Relaxed crystal structures

Cs3PrO3 (C2/m), relaxed in r2SCAN0:
{"group": "C2/m", "cell": {"a": 8.026, "b": 12.979, "c": 7.731, "beta": 99.53}, "sites": [["Cs", "4g", 0, 0.2146, 0], ["Cs", "4h", 0, 0.2592, 0.5], ["Cs", "4i", 0.3522, 0, 0.1436], ["Pr", "4i", 0.181, 0, 0.6541], ["O", "4i", 0.1066, 0, 0.3525], ["O", "8j", 0.1834, 0.3598, 0.2329]]}

Cs24Pr7WO24 (Cm), relaxed in r2SCAN0:
{"group": "Cm", "cell": {"a": 18.435, "b": 12.876, "c": 16.015, "beta": 124.41}, "sites": [["Cs", "2a", 0, 0, 0], ["Cs", "2a", 0.0011, 0, 0.5], ["Cs", "2a", 0.1366, 0, 0.4107], ["Cs", "2a", 0.1478, 0, 0.9162], ["Cs", "2a", 0.5025, 0, 0.2454], ["Cs", "2a", 0.5058, 0, 0.737], ["Cs", "2a", 0.6431, 0, 0.1634], ["Cs", "2a", 0.6624, 0, 0.6676], ["Cs", "4b", 0.0671, 0.2869, 0.4506], ["Cs", "4b", 0.0678, 0.2131, 0.698], ["Cs", "4b", 0.0715, 0.2131, 0.2094], ["Cs", "4b", 0.0799, 0.2913, 0.9571], ["Cs", "4b", 0.3129, 0.2394, 0.5712], ["Cs", "4b", 0.3186, 0.2611, 0.8274], ["Cs", "4b", 0.3217, 0.2572, 0.3224], ["Cs", "4b", 0.327, 0.2402, 0.0764], ["Pr", "2a", 0.2431, 0, 0.1964], ["Pr", "2a", 0.2456, 0, 0.7003], ["Pr", "2a", 0.3949, 0, 0.4551], ["Pr", "2a", 0.4061, 0, 0.9556], ["Pr", "2a", 0.7482, 0, 0.9444], ["Pr", "2a", 0.7551, 0, 0.4476], ["Pr", "2a", 0.8893, 0, 0.2093], ["W", "2a", 0.9022, 0, 0.7146], ["O", "2a", 0.2434, 0, 0.3405], ["O", "2a", 0.255, 0, 0.8495], ["O", "2a", 0.3934, 0, 0.3107], ["O", "2a", 0.3974, 0, 0.8064], ["O", "2a", 0.7365, 0, 0.0787], ["O", "2a", 0.7778, 0, 0.6091], ["O", "2a", 0.8983, 0, 0.0726], ["O", "2a", 0.9099, 0, 0.601], ["O", "4b", 0.1777, 0.3608, 0.3698], ["O", "4b", 0.1842, 0.1425, 0.6074], ["O", "4b", 0.1856, 0.3548, 0.8541], ["O", "4b", 0.1904, 0.1419, 0.1002], ["O", "4b", 0.4479, 0.1442, 0.5475], ["O", "4b", 0.4512, 0.3832, 0.7846], ["O", "4b", 0.4578, 0.3563, 0.2971], ["O", "4b", 0.4634, 0.1439, 0.0479]]}

Cs24Pr7TiO24 (Cm), relaxed in r2SCAN0:
{"group": "Cm", "cell": {"a": 18.5, "b": 12.873, "c": 15.936, "beta": 124.86}, "sites": [["Cs", "2a", 0, 0, 0], ["Cs", "2a", 0.0014, 0, 0.5069], ["Cs", "2a", 0.1386, 0, 0.9153], ["Cs", "2a", 0.1461, 0, 0.4282], ["Cs", "2a", 0.4911, 0, 0.752], ["Cs", "2a", 0.494, 0, 0.2452], ["Cs", "2a", 0.6344, 0, 0.1644], ["Cs", "2a", 0.6382, 0, 0.6773], ["Cs", "4b", 0.0665, 0.2125, 0.2023], ["Cs", "4b", 0.0696, 0.2854, 0.4609], ["Cs", "4b", 0.0706, 0.286, 0.9621], ["Cs", "4b", 0.0736, 0.2104, 0.7157], ["Cs", "4b", 0.3162, 0.2617, 0.3436], ["Cs", "4b", 0.3178, 0.2409, 0.0921], ["Cs", "4b", 0.3208, 0.2577, 0.8348], ["Cs", "4b", 0.323, 0.2349, 0.5955], ["Pr", "2a", 0.2489, 0, 0.2067], ["Pr", "2a", 0.3798, 0, 0.9536], ["Pr", "2a", 0.3976, 0, 0.4699], ["Pr", "2a", 0.7337, 0, 0.4553], ["Pr", "2a", 0.7469, 0, 0.9607], ["Pr", "2a", 0.8951, 0, 0.7123], ["Pr", "2a", 0.8987, 0, 0.221], ["Ti", "2a", 0.2375, 0, 0.7051], ["O", "2a", 0.2186, 0, 0.806], ["O", "2a", 0.2478, 0, 0.3511], ["O", "2a", 0.3589, 0, 0.7895], ["O", "2a", 0.4031, 0, 0.3312], ["O", "2a", 0.7434, 0, 0.6059], ["O", "2a", 0.7477, 0, 0.1051], ["O", "2a", 0.8849, 0, 0.5618], ["O", "2a", 0.8989, 0, 0.0769], ["O", "4b", 0.1754, 0.3557, 0.363], ["O", "4b", 0.1809, 0.1434, 0.1179], ["O", "4b", 0.1889, 0.3584, 0.8648], ["O", "4b", 0.1934, 0.1146, 0.6258], ["O", "4b", 0.452, 0.1411, 0.5687], ["O", "4b", 0.4535, 0.3567, 0.8055], ["O", "4b", 0.4537, 0.3578, 0.317], ["O", "4b", 0.4571, 0.1382, 0.0368]]}

Cs24Pr7CrO24 (Cm), relaxed in r2SCAN0:
{"group": "Cm", "cell": {"a": 18.482, "b": 12.86, "c": 15.904, "beta": 124.82}, "sites": [["Cs", "2a", 0, 0, 0], ["Cs", "2a", 0.0026, 0, 0.5097], ["Cs", "2a", 0.1391, 0, 0.915], ["Cs", "2a", 0.1474, 0, 0.431], ["Cs", "2a", 0.4893, 0, 0.7528], ["Cs", "2a", 0.4932, 0, 0.2444], ["Cs", "2a", 0.6337, 0, 0.1642], ["Cs", "2a", 0.638, 0, 0.6792], ["Cs", "4b", 0.0662, 0.2121, 0.2029], ["Cs", "4b", 0.0702, 0.2856, 0.4625], ["Cs", "4b", 0.0709, 0.2856, 0.9628], ["Cs", "4b", 0.0744, 0.2099, 0.7171], ["Cs", "4b", 0.316, 0.2624, 0.3436], ["Cs", "4b", 0.3182, 0.2407, 0.0917], ["Cs", "4b", 0.3201, 0.2561, 0.8339], ["Cs", "4b", 0.3236, 0.2344, 0.5963], ["Pr", "2a", 0.249, 0, 0.2074], ["Pr", "2a", 0.3787, 0, 0.9522], ["Pr", "2a", 0.3979, 0, 0.4708], ["Pr", "2a", 0.7328, 0, 0.4557], ["Pr", "2a", 0.7475, 0, 0.9623], ["Pr", "2a", 0.8948, 0, 0.7126], ["Pr", "2a", 0.8998, 0, 0.2229], ["Cr", "2a", 0.2366, 0, 0.7055], ["O", "2a", 0.2186, 0, 0.8051], ["O", "2a", 0.248, 0, 0.3522], ["O", "2a", 0.3557, 0, 0.7876], ["O", "2a", 0.4033, 0, 0.3318], ["O", "2a", 0.7429, 0, 0.6068], ["O", "2a", 0.7487, 0, 0.1071], ["O", "2a", 0.884, 0, 0.5616], ["O", "2a", 0.8996, 0, 0.0783], ["O", "4b", 0.1748, 0.3553, 0.3637], ["O", "4b", 0.1811, 0.1434, 0.1183], ["O", "4b", 0.1894, 0.358, 0.8666], ["O", "4b", 0.1945, 0.1119, 0.6297], ["O", "4b", 0.4523, 0.1413, 0.5696], ["O", "4b", 0.454, 0.3564, 0.8053], ["O", "4b", 0.4553, 0.3578, 0.319], ["O", "4b", 0.4562, 0.1385, 0.0363]]}

Cs24Pr7AlO24 (Cm), relaxed in r2SCAN0:
{"group": "Cm", "cell": {"a": 18.489, "b": 12.842, "c": 15.84, "beta": 124.92}, "sites": [["Cs", "2a", 0, 0, 0], ["Cs", "2a", 0.0039, 0, 0.5115], ["Cs", "2a", 0.1451, 0, 0.9266], ["Cs", "2a", 0.151, 0, 0.4421], ["Cs", "2a", 0.4884, 0, 0.2385], ["Cs", "2a", 0.4942, 0, 0.7576], ["Cs", "2a", 0.6308, 0, 0.1638], ["Cs", "2a", 0.6446, 0, 0.6861], ["Cs", "4b", 0.0618, 0.2206, 0.2072], ["Cs", "4b", 0.0673, 0.2934, 0.9639], ["Cs", "4b", 0.0717, 0.2153, 0.7189], ["Cs", "4b", 0.0765, 0.2874, 0.4746], ["Cs", "4b", 0.313, 0.2223, 0.073], ["Cs", "4b", 0.3171, 0.2649, 0.3293], ["Cs", "4b", 0.3204, 0.2417, 0.5863], ["Cs", "4b", 0.3291, 0.255, 0.8495], ["Pr", "2a", 0.2395, 0, 0.212], ["Pr", "2a", 0.2588, 0, 0.7394], ["Pr", "2a", 0.3999, 0, 0.4713], ["Pr", "2a", 0.7369, 0, 0.4547], ["Pr", "2a", 0.7458, 0, 0.9687], ["Pr", "2a", 0.8947, 0, 0.7157], ["Pr", "2a", 0.9066, 0, 0.226], ["Al", "2a", 0.4015, 0, 0.9727], ["O", "2a", 0.2485, 0, 0.3629], ["O", "2a", 0.2809, 0, 0.8994], ["O", "2a", 0.3906, 0, 0.3202], ["O", "2a", 0.4102, 0, 0.863], ["O", "2a", 0.7422, 0, 0.6034], ["O", "2a", 0.7552, 0, 0.1189], ["O", "2a", 0.8888, 0, 0.5673], ["O", "2a", 0.8979, 0, 0.0747], ["O", "4b", 0.1813, 0.3558, 0.3614], ["O", "4b", 0.1828, 0.1412, 0.1138], ["O", "4b", 0.1852, 0.3573, 0.8736], ["O", "4b", 0.2009, 0.1398, 0.6397], ["O", "4b", 0.447, 0.1142, 0.0476], ["O", "4b", 0.4563, 0.3581, 0.8112], ["O", "4b", 0.458, 0.1395, 0.5715], ["O", "4b", 0.4657, 0.3595, 0.3247]]}

Cs24Pr7ScO24 (Cm), relaxed in r2SCAN0:
{"group": "Cm", "cell": {"a": 18.513, "b": 12.892, "c": 15.951, "beta": 124.92}, "sites": [["Cs", "2a", 0, 0, 0], ["Cs", "2a", 0.0019, 0, 0.507], ["Cs", "2a", 0.1449, 0, 0.9269], ["Cs", "2a", 0.1475, 0, 0.4339], ["Cs", "2a", 0.5032, 0, 0.753], ["Cs", "2a", 0.5106, 0, 0.2648], ["Cs", "2a", 0.6499, 0, 0.679], ["Cs", "2a", 0.6538, 0, 0.1896], ["Cs", "4b", 0.0729, 0.2868, 0.9643], ["Cs", "4b", 0.0759, 0.2144, 0.7175], ["Cs", "4b", 0.0795, 0.2907, 0.4711], ["Cs", "4b", 0.0813, 0.2178, 0.2242], ["Cs", "4b", 0.3228, 0.2437, 0.5898], ["Cs", "4b", 0.3263, 0.2583, 0.8466], ["Cs", "4b", 0.3278, 0.2381, 0.1002], ["Cs", "4b", 0.3312, 0.268, 0.354], ["Pr", "2a", 0.2443, 0, 0.2122], ["Pr", "2a", 0.2511, 0, 0.7177], ["Pr", "2a", 0.4023, 0, 0.4699], ["Pr", "2a", 0.4068, 0, 0.9775], ["Pr", "2a", 0.7481, 0, 0.9644], ["Pr", "2a", 0.8941, 0, 0.7087], ["Pr", "2a", 0.9057, 0, 0.2233], ["Sc", "2a", 0.7479, 0, 0.4643], ["O", "2a", 0.2505, 0, 0.3607], ["O", "2a", 0.2552, 0, 0.8642], ["O", "2a", 0.3956, 0, 0.322], ["O", "2a", 0.4031, 0, 0.8309], ["O", "2a", 0.7427, 0, 0.5884], ["O", "2a", 0.7545, 0, 0.1126], ["O", "2a", 0.882, 0, 0.5567], ["O", "2a", 0.8995, 0, 0.0752], ["O", "4b", 0.1862, 0.1406, 0.1149], ["O", "4b", 0.1905, 0.3599, 0.8663], ["O", "4b", 0.1921, 0.1414, 0.622], ["O", "4b", 0.1978, 0.3753, 0.3795], ["O", "4b", 0.4521, 0.3596, 0.8064], ["O", "4b", 0.4615, 0.1418, 0.5651], ["O", "4b", 0.4622, 0.3588, 0.32], ["O", "4b", 0.4627, 0.1425, 0.0721]]}

Cs24Pr7LuO24 (Cm), relaxed in r2SCAN0:
{"group": "Cm", "cell": {"a": 18.538, "b": 12.926, "c": 15.985, "beta": 124.86}, "sites": [["Cs", "2a", 0, 0, 0], ["Cs", "2a", 0.0007, 0, 0.5032], ["Cs", "2a", 0.1442, 0, 0.9255], ["Cs", "2a", 0.1456, 0, 0.4295], ["Cs", "2a", 0.5018, 0, 0.7514], ["Cs", "2a", 0.5061, 0, 0.2583], ["Cs", "2a", 0.6471, 0, 0.6764], ["Cs", "2a", 0.6496, 0, 0.1829], ["Cs", "4b", 0.0722, 0.2861, 0.9629], ["Cs", "4b", 0.0742, 0.2144, 0.7146], ["Cs", "4b", 0.0764, 0.2889, 0.467], ["Cs", "4b", 0.0779, 0.2169, 0.2195], ["Cs", "4b", 0.3224, 0.2419, 0.5888], ["Cs", "4b", 0.3245, 0.2585, 0.8433], ["Cs", "4b", 0.3256, 0.2393, 0.0953], ["Cs", "4b", 0.3274, 0.2645, 0.3474], ["Pr", "2a", 0.2442, 0, 0.2102], ["Pr", "2a", 0.2482, 0, 0.7135], ["Pr", "2a", 0.4009, 0, 0.4679], ["Pr", "2a", 0.4036, 0, 0.9725], ["Pr", "2a", 0.7462, 0, 0.9613], ["Pr", "2a", 0.8954, 0, 0.711], ["Pr", "2a", 0.9029, 0, 0.2198], ["Lu", "2a", 0.747, 0, 0.462], ["O", "2a", 0.2496, 0, 0.3578], ["O", "2a", 0.2523, 0, 0.8599], ["O", "2a", 0.3953, 0, 0.3207], ["O", "2a", 0.3997, 0, 0.826], ["O", "2a", 0.7437, 0, 0.5927], ["O", "2a", 0.7519, 0, 0.1087], ["O", "2a", 0.8867, 0, 0.5609], ["O", "2a", 0.8973, 0, 0.0723], ["O", "4b", 0.1869, 0.1405, 0.1133], ["O", "4b", 0.1891, 0.3597, 0.8641], ["O", "4b", 0.1903, 0.141, 0.6178], ["O", "4b", 0.1944, 0.3688, 0.3726], ["O", "4b", 0.4526, 0.3598, 0.8078], ["O", "4b", 0.4587, 0.1412, 0.5635], ["O", "4b", 0.4595, 0.1418, 0.0674], ["O", "4b", 0.4594, 0.359, 0.316]]}

Cs24Pr7YO24 (Cm), relaxed in r2SCAN0:
{"group": "Cm", "cell": {"a": 18.542, "b": 12.944, "c": 16.006, "beta": 124.83}, "sites": [["Cs", "2a", 0, 0, 0], ["Cs", "2a", 0.0003, 0, 0.5024], ["Cs", "2a", 0.1439, 0, 0.925], ["Cs", "2a", 0.145, 0, 0.4279], ["Cs", "2a", 0.5014, 0, 0.7511], ["Cs", "2a", 0.504, 0, 0.2556], ["Cs", "2a", 0.6461, 0, 0.6756], ["Cs", "2a", 0.6475, 0, 0.1799], ["Cs", "4b", 0.0721, 0.2858, 0.9627], ["Cs", "4b", 0.0735, 0.2146, 0.714], ["Cs", "4b", 0.0749, 0.2876, 0.4657], ["Cs", "4b", 0.0761, 0.2165, 0.2174], ["Cs", "4b", 0.3224, 0.2416, 0.5884], ["Cs", "4b", 0.3243, 0.2398, 0.0925], ["Cs", "4b", 0.3236, 0.2587, 0.8412], ["Cs", "4b", 0.3256, 0.2627, 0.344], ["Pr", "2a", 0.2444, 0, 0.2096], ["Pr", "2a", 0.2472, 0, 0.7118], ["Pr", "2a", 0.4002, 0, 0.4675], ["Pr", "2a", 0.4021, 0, 0.9705], ["Pr", "2a", 0.7459, 0, 0.9603], ["Pr", "2a", 0.8965, 0, 0.7126], ["Pr", "2a", 0.9017, 0, 0.2187], ["Y", "2a", 0.7461, 0, 0.4605], ["O", "2a", 0.249, 0, 0.3565], ["O", "2a", 0.2509, 0, 0.8578], ["O", "2a", 0.3954, 0, 0.3209], ["O", "2a", 0.3985, 0, 0.8245], ["O", "2a", 0.7453, 0, 0.596], ["O", "2a", 0.7507, 0, 0.107], ["O", "2a", 0.8891, 0, 0.564], ["O", "2a", 0.8969, 0, 0.0719], ["O", "4b", 0.1871, 0.1404, 0.1129], ["O", "4b", 0.1889, 0.3598, 0.8634], ["O", "4b", 0.1896, 0.1407, 0.616], ["O", "4b", 0.1927, 0.3667, 0.3692], ["O", "4b", 0.4536, 0.3597, 0.8092], ["O", "4b", 0.4582, 0.1412, 0.0659], ["O", "4b", 0.458, 0.1409, 0.5632], ["O", "4b", 0.4583, 0.3593, 0.3149]]}

Cs24LaPr7O24 (Cm), relaxed in r2SCAN0:
{"group": "Cm", "cell": {"a": 18.561, "b": 12.976, "c": 16.055, "beta": 124.7}, "sites": [["Cs", "2a", 0, 0, 0], ["Cs", "2a", 0.0004, 0, 0.4998], ["Cs", "2a", 0.1443, 0, 0.4242], ["Cs", "2a", 0.1438, 0, 0.9238], ["Cs", "2a", 0.5004, 0, 0.2498], ["Cs", "2a", 0.4997, 0, 0.749], ["Cs", "2a", 0.6432, 0, 0.6727], ["Cs", "2a", 0.6444, 0, 0.1741], ["Cs", "4b", 0.0714, 0.2144, 0.711], ["Cs", "4b", 0.0723, 0.2147, 0.2123], ["Cs", "4b", 0.0716, 0.285, 0.9618], ["Cs", "4b", 0.0724, 0.2855, 0.4621], ["Cs", "4b", 0.3217, 0.2408, 0.5858], ["Cs", "4b", 0.3224, 0.2417, 0.0868], ["Cs", "4b", 0.3222, 0.2594, 0.336], ["Cs", "4b", 0.3216, 0.2589, 0.8356], ["La", "2a", 0.7436, 0, 0.9562], ["Pr", "2a", 0.245, 0, 0.2074], ["Pr", "2a", 0.2452, 0, 0.7081], ["Pr", "2a", 0.3988, 0, 0.4652], ["Pr", "2a", 0.3991, 0, 0.966], ["Pr", "2a", 0.7454, 0, 0.458], ["Pr", "2a", 0.8991, 0, 0.7159], ["Pr", "2a", 0.9004, 0, 0.2168], ["O", "2a", 0.2481, 0, 0.3527], ["O", "2a", 0.2484, 0, 0.8534], ["O", "2a", 0.3957, 0, 0.3199], ["O", "2a", 0.3959, 0, 0.8205], ["O", "2a", 0.7484, 0, 0.6033], ["O", "2a", 0.7502, 0, 0.1056], ["O", "2a", 0.8963, 0, 0.0714], ["O", "2a", 0.8962, 0, 0.5707], ["O", "4b", 0.1873, 0.3607, 0.8604], ["O", "4b", 0.1889, 0.1403, 0.1114], ["O", "4b", 0.1889, 0.1404, 0.6123], ["O", "4b", 0.1891, 0.3598, 0.3621], ["O", "4b", 0.4553, 0.1401, 0.5614], ["O", "4b", 0.4552, 0.3597, 0.8119], ["O", "4b", 0.4555, 0.1404, 0.0617], ["O", "4b", 0.4569, 0.3592, 0.3126]]}

Cs24SrPr7O24 (Cm), relaxed in r2SCAN0:
{"group": "Cm", "cell": {"a": 18.554, "b": 12.983, "c": 16.029, "beta": 124.83}, "sites": [["Cs", "2a", 0, 0, 0], ["Cs", "2a", 0.0003, 0, 0.501], ["Cs", "2a", 0.1438, 0, 0.9213], ["Cs", "2a", 0.1447, 0, 0.4257], ["Cs", "2a", 0.4984, 0, 0.7465], ["Cs", "2a", 0.5035, 0, 0.254], ["Cs", "2a", 0.6437, 0, 0.6718], ["Cs", "2a", 0.6488, 0, 0.1816], ["Cs", "4b", 0.0683, 0.2147, 0.7076], ["Cs", "4b", 0.0744, 0.2144, 0.2145], ["Cs", "4b", 0.0737, 0.2855, 0.4622], ["Cs", "4b", 0.0744, 0.2916, 0.9641], ["Cs", "4b", 0.3175, 0.257, 0.8373], ["Cs", "4b", 0.3215, 0.2439, 0.589], ["Cs", "4b", 0.3248, 0.2393, 0.092], ["Cs", "4b", 0.325, 0.2608, 0.3439], ["Sr", "2a", 0.9028, 0, 0.7212], ["Pr", "2a", 0.2425, 0, 0.2045], ["Pr", "2a", 0.2463, 0, 0.7101], ["Pr", "2a", 0.3968, 0, 0.4627], ["Pr", "2a", 0.4023, 0, 0.9687], ["Pr", "2a", 0.7442, 0, 0.957], ["Pr", "2a", 0.7483, 0, 0.4638], ["Pr", "2a", 0.8994, 0, 0.2152], ["O", "2a", 0.2455, 0, 0.3499], ["O", "2a", 0.2514, 0, 0.8569], ["O", "2a", 0.3933, 0, 0.3168], ["O", "2a", 0.3975, 0, 0.8221], ["O", "2a", 0.747, 0, 0.6042], ["O", "2a", 0.7479, 0, 0.1028], ["O", "2a", 0.8957, 0, 0.0689], ["O", "2a", 0.8974, 0, 0.5703], ["O", "4b", 0.1833, 0.1384, 0.1059], ["O", "4b", 0.1871, 0.359, 0.8622], ["O", "4b", 0.1886, 0.1407, 0.6152], ["O", "4b", 0.1899, 0.3586, 0.3655], ["O", "4b", 0.4527, 0.1408, 0.5579], ["O", "4b", 0.4559, 0.3594, 0.3103], ["O", "4b", 0.4568, 0.3466, 0.8077], ["O", "4b", 0.458, 0.1407, 0.0641]]}

Cs24Pr7CrO24 (Cm), relaxed in PBEsol:
{"group": "Cm", "cell": {"a": 18.334, "b": 12.792, "c": 15.753, "beta": 124.66}, "sites": [["Cs", "2a", 0, 0, 0], ["Cs", "2a", 0.0009, 0, 0.4887], ["Cs", "2a", 0.143, 0, 0.4114], ["Cs", "2a", 0.1473, 0, 0.9256], ["Cs", "2a", 0.5095, 0, 0.2461], ["Cs", "2a", 0.5109, 0, 0.7557], ["Cs", "2a", 0.651, 0, 0.1646], ["Cs", "2a", 0.656, 0, 0.678], ["Cs", "4b", 0.0747, 0.2876, 0.4486], ["Cs", "4b", 0.0802, 0.214, 0.2091], ["Cs", "4b", 0.0799, 0.2148, 0.7081], ["Cs", "4b", 0.084, 0.2907, 0.9637], ["Cs", "4b", 0.3259, 0.2379, 0.5934], ["Cs", "4b", 0.3273, 0.259, 0.34], ["Cs", "4b", 0.3297, 0.2433, 0.0834], ["Cs", "4b", 0.3342, 0.2662, 0.8469], ["Pr", "2a", 0.2407, 0, 0.7018], ["Pr", "2a", 0.2565, 0, 0.2083], ["Pr", "2a", 0.4049, 0, 0.9599], ["Pr", "2a", 0.4088, 0, 0.4698], ["Pr", "2a", 0.7569, 0, 0.4548], ["Pr", "2a", 0.8892, 0, 0.1966], ["Pr", "2a", 0.9079, 0, 0.7186], ["Cr", "2a", 0.7451, 0, 0.9513], ["O", "2a", 0.2528, 0, 0.8551], ["O", "2a", 0.2575, 0, 0.3539], ["O", "2a", 0.3923, 0, 0.8069], ["O", "2a", 0.4088, 0, 0.3243], ["O", "2a", 0.7291, 0, 0.054], ["O", "2a", 0.7574, 0, 0.6011], ["O", "2a", 0.8654, 0, 0.0317], ["O", "2a", 0.9111, 0, 0.5765], ["O", "4b", 0.1815, 0.1454, 0.6082], ["O", "4b", 0.1902, 0.3561, 0.3627], ["O", "4b", 0.198, 0.1434, 0.1121], ["O", "4b", 0.2016, 0.3876, 0.8744], ["O", "4b", 0.4616, 0.3577, 0.8184], ["O", "4b", 0.4635, 0.1437, 0.5664], ["O", "4b", 0.464, 0.1449, 0.0537], ["O", "4b", 0.4641, 0.3604, 0.2854]]}

Cs24Pr7AlO24 (Cm), relaxed in PBEsol:
{"group": "Cm", "cell": {"a": 18.369, "b": 12.775, "c": 15.698, "beta": 124.84}, "sites": [["Cs", "2a", 0, 0, 0], ["Cs", "2a", 0.004, 0, 0.5114], ["Cs", "2a", 0.1424, 0, 0.9247], ["Cs", "2a", 0.1509, 0, 0.4426], ["Cs", "2a", 0.4892, 0, 0.239], ["Cs", "2a", 0.4944, 0, 0.7571], ["Cs", "2a", 0.6312, 0, 0.164], ["Cs", "2a", 0.6439, 0, 0.6858], ["Cs", "4b", 0.0604, 0.2212, 0.2066], ["Cs", "4b", 0.0671, 0.2937, 0.9637], ["Cs", "4b", 0.0714, 0.2151, 0.719], ["Cs", "4b", 0.0773, 0.2869, 0.4764], ["Cs", "4b", 0.3106, 0.2197, 0.0661], ["Cs", "4b", 0.3156, 0.2646, 0.3239], ["Cs", "4b", 0.3198, 0.2418, 0.5823], ["Cs", "4b", 0.3287, 0.2554, 0.8451], ["Pr", "2a", 0.2386, 0, 0.2109], ["Pr", "2a", 0.2576, 0, 0.739], ["Pr", "2a", 0.4005, 0, 0.4711], ["Pr", "2a", 0.7363, 0, 0.4536], ["Pr", "2a", 0.746, 0, 0.9684], ["Pr", "2a", 0.8944, 0, 0.7154], ["Pr", "2a", 0.9074, 0, 0.2269], ["Al", "2a", 0.4021, 0, 0.9732], ["O", "2a", 0.2491, 0, 0.3639], ["O", "2a", 0.2799, 0, 0.9009], ["O", "2a", 0.3897, 0, 0.3181], ["O", "2a", 0.4095, 0, 0.8605], ["O", "2a", 0.7417, 0, 0.6034], ["O", "2a", 0.7558, 0, 0.1199], ["O", "2a", 0.8883, 0, 0.5663], ["O", "2a", 0.8981, 0, 0.0743], ["O", "4b", 0.1812, 0.3547, 0.3593], ["O", "4b", 0.1819, 0.142, 0.1112], ["O", "4b", 0.1855, 0.356, 0.8723], ["O", "4b", 0.2013, 0.1409, 0.6381], ["O", "4b", 0.449, 0.1159, 0.0492], ["O", "4b", 0.4569, 0.357, 0.8119], ["O", "4b", 0.4593, 0.14, 0.5732], ["O", "4b", 0.4671, 0.3596, 0.3281]]}
